Relaxed structures: R-3m PtCoO2(01-12) on Fd-3m ZnGa2O4(100)

2 cells of PtCoO2(01-12) on 1 of ZnGa2O4(100), with [01-1-1] along [011]; the film is strained by +4.5% and −4.4% in the plane and +0.5% along its normal. The learned potential PET-MAD placed the film on the substrate, for up to three pairs of terminations. DFT then relaxed up to 6 Å on each side of the interface, with the rest of the substrate held and the rest of the film rigid, and the same atoms of each slab alone.

The interface (10 Co, 18 Ga, 56 O, 10 Pt and 9 Zn atoms), relaxed in r2SCAN+rVV10:
103
Lattice="5.8848 0 0 0 5.8848 0 0 0 44.8" pbc="T T F"
O 1.332 3.342 6.963
Ga 5.814 4.226 7.434
O 4.409 5.254 7.351
Zn 2.412 2.984 8.43
Ga 4.343 5.882 9.152
O 5.83 1.241 9.28
O 2.846 1.336 9.369
O 0.041 4.487 9.367
O 2.821 4.586 9.506
Ga 1.335 0.024 9.596
Zn 5.871 2.815 10.433
O 4.246 0.009 11.312
O 1.597 0.03 11.474
Ga 2.969 1.47 11.464
O 1.618 2.926 11.548
O 4.271 2.94 11.548
Ga 2.954 4.426 11.464
Zn 5.804 0 12.509
O 2.942 1.605 13.443
O 2.942 4.279 13.443
Ga 1.471 2.942 13.538
Ga 4.414 2.942 13.538
O 0 1.605 13.633
O 0 4.279 13.633
Zn 2.942 0 14.579
O 1.337 2.942 15.524
O 4.548 2.942 15.524
Ga 0 1.471 15.619
Ga 0 4.414 15.619
O 1.337 0 15.714
O 4.548 0 15.714
Zn 2.942 2.942 16.659
O 0 1.337 17.604
O 0 4.548 17.604
Ga 1.471 0 17.699
Ga 4.414 0 17.699
O 2.942 1.337 17.794
O 2.942 4.548 17.794
Zn 0 2.942 18.74
O 1.605 0 19.685
O 4.279 0 19.685
Ga 2.942 1.471 19.78
Ga 2.942 4.414 19.78
O 1.605 2.942 19.875
O 4.279 2.942 19.875
Zn 0.002 0 20.798
O 2.938 1.603 21.779
Ga 4.413 2.942 21.841
O 2.938 4.281 21.779
O 0.023 1.614 21.906
Ga 1.481 2.942 21.866
O 0.023 4.271 21.906
Zn 2.978 0 22.956
Ga 5.828 1.438 23.85
O 4.568 2.942 23.815
Ga 5.827 4.446 23.85
O 4.644 0 23.93
O 1.252 2.942 23.897
O 1.314 5.884 24.148
Zn 2.95 2.941 25.012
Ga 2.033 5.883 25.958
O 3.079 1.445 26.091
O 3.079 4.436 26.091
O 4.913 2.94 27.282
O 4.883 5.883 27.297
Co 3.844 1.478 27.816
Co 3.844 4.403 27.816
Pt 0.822 2.94 28.022
Pt 0.79 5.883 27.99
O 2.764 2.94 28.447
O 2.758 5.883 28.455
O 4.379 1.468 29.668
O 4.379 4.412 29.668
Co 3.321 2.94 30.226
Co 3.318 5.882 30.23
Pt 0.36 1.468 30.299
Pt 0.36 4.412 30.299
O 2.257 1.469 30.816
O 2.257 4.41 30.816
O 3.86 2.94 32.055
O 3.86 5.882 32.053
Co 2.798 1.468 32.611
Pt 5.739 2.94 32.611
Co 2.798 4.411 32.611
Pt 5.739 5.883 32.611
O 1.738 2.94 33.157
O 1.738 5.882 33.157
O 3.344 1.468 34.404
O 3.344 4.41 34.404
Pt 5.231 1.468 34.928
Pt 5.231 4.41 34.928
Co 2.291 2.938 34.969
Co 2.291 5.881 34.969
O 1.23 1.468 35.504
O 1.23 4.41 35.504
O 2.826 2.937 36.779
O 2.826 5.88 36.779
Pt 4.749 2.94 37.229
Pt 4.749 5.882 37.229
Co 1.699 1.464 37.296
Co 1.699 4.406 37.296
O 0.699 2.935 37.852
O 0.699 5.877 37.852

The strained slab of R-3m PtCoO2(01-12) alone (10 Co, 20 O and 10 Pt atoms), relaxed in r2SCAN+rVV10:
40
Lattice="5.8848 0 0 0 5.8848 0 0 0 24" pbc="T T F"
O 4.965 2.938 6.728
O 4.965 5.88 6.728
Co 3.966 1.467 7.288
Co 3.966 4.409 7.288
Pt 0.918 2.938 7.354
Pt 0.918 5.88 7.354
O 2.84 2.938 7.82
O 2.84 5.88 7.82
O 4.415 1.466 9.095
O 4.415 4.409 9.095
Co 3.351 2.938 9.628
Co 3.351 5.88 9.628
Pt 0.404 1.467 9.669
Pt 0.404 4.409 9.669
O 2.288 1.466 10.2
O 2.288 4.409 10.2
O 3.887 2.937 11.448
O 3.887 5.88 11.448
Co 2.826 1.466 12.001
Pt 5.768 2.938 12.001
Co 2.826 4.408 12.001
Pt 5.768 5.88 12.001
O 1.767 2.937 12.546
O 1.767 5.88 12.546
O 3.373 1.466 13.794
O 3.373 4.408 13.794
Pt 5.26 1.465 14.318
Pt 5.26 4.408 14.318
Co 2.32 2.936 14.359
Co 2.32 5.878 14.359
O 1.258 1.465 14.894
O 1.258 4.407 14.894
O 2.854 2.935 16.169
O 2.854 5.877 16.169
Pt 4.778 2.937 16.619
Pt 4.778 5.88 16.619
Co 1.728 1.461 16.686
Co 1.728 4.404 16.686
O 0.727 2.932 17.242
O 0.727 5.875 17.242

The interface (10 Co, 18 Ga, 56 O, 10 Pt and 9 Zn atoms), relaxed in r2SCAN+rVV10:
103
Lattice="5.8848 0 0 0 5.8848 0 0 0 44.8" pbc="T T F"
O 1.43 2.676 7.047
O 4.224 3.878 7.066
Ga 5.842 3.439 7.41
Zn 2.922 2.997 8.102
O 5.827 1.24 9.204
O 0.058 4.543 9.156
O 2.95 1.308 9.329
Ga 1.42 0.058 9.407
O 2.896 4.616 9.411
Ga 4.431 5.833 9.353
Zn 0.006 2.873 10.333
O 1.605 0.027 11.341
O 4.273 5.873 11.312
Ga 2.963 1.48 11.365
Ga 2.927 4.418 11.384
O 1.61 2.937 11.463
O 4.279 2.945 11.459
Zn 5.872 0.001 12.448
O 2.942 1.605 13.36
O 2.942 4.279 13.36
Ga 1.471 2.942 13.455
Ga 4.414 2.942 13.455
O 0 1.605 13.55
O 0 4.279 13.55
Zn 2.942 0 14.495
O 1.337 2.942 15.441
O 4.548 2.942 15.441
Ga 0 1.471 15.536
Ga 0 4.414 15.536
O 1.337 0 15.631
O 4.548 0 15.631
Zn 2.942 2.942 16.576
O 0 1.337 17.521
O 0 4.548 17.521
Ga 1.471 0 17.616
Ga 4.414 0 17.616
O 2.942 1.337 17.711
O 2.942 4.548 17.711
Zn 0 2.942 18.657
O 1.605 0 19.602
O 4.279 0 19.602
Ga 2.942 1.471 19.697
Ga 2.942 4.414 19.697
O 1.605 2.942 19.792
O 4.279 2.942 19.792
Zn 0.002 0 20.715
O 2.939 1.604 21.696
O 2.939 4.28 21.696
O 0.024 1.613 21.823
Ga 1.481 2.942 21.783
Ga 4.414 2.942 21.758
O 0.024 4.271 21.824
Zn 2.979 0 22.871
O 4.569 2.942 23.732
O 4.645 0 23.847
Ga 5.829 1.438 23.767
O 1.253 2.942 23.814
Ga 5.828 4.447 23.767
O 1.316 5.884 24.065
Zn 2.951 2.941 24.928
Ga 2.037 5.883 25.874
O 3.083 1.445 26.008
O 3.083 4.436 26.008
O 4.918 2.94 27.199
O 4.888 5.883 27.213
Co 3.849 1.478 27.732
Co 3.849 4.403 27.732
Pt 0.827 2.94 27.94
Pt 0.795 5.883 27.908
O 2.769 2.94 28.363
O 2.763 5.883 28.37
O 4.383 1.468 29.585
O 4.383 4.412 29.585
Co 3.326 2.94 30.143
Co 3.323 5.882 30.146
Pt 0.365 1.468 30.217
Pt 0.365 4.412 30.217
O 2.262 1.47 30.733
O 2.262 4.411 30.733
O 3.864 2.94 31.972
O 3.864 5.882 31.969
Co 2.802 1.468 32.528
Pt 5.744 2.94 32.528
Co 2.802 4.411 32.528
Pt 5.744 5.883 32.528
O 1.743 2.94 33.074
O 1.743 5.882 33.074
O 3.349 1.468 34.321
O 3.349 4.41 34.321
Pt 5.236 1.468 34.845
Pt 5.236 4.41 34.845
Co 2.295 2.938 34.886
Co 2.295 5.881 34.886
O 1.234 1.467 35.421
O 1.234 4.41 35.421
O 2.83 2.937 36.696
O 2.83 5.879 36.696
Pt 4.753 2.94 37.146
Pt 4.753 5.882 37.146
Co 1.703 1.464 37.213
Co 1.703 4.406 37.213
O 0.703 2.935 37.769
O 0.703 5.877 37.769
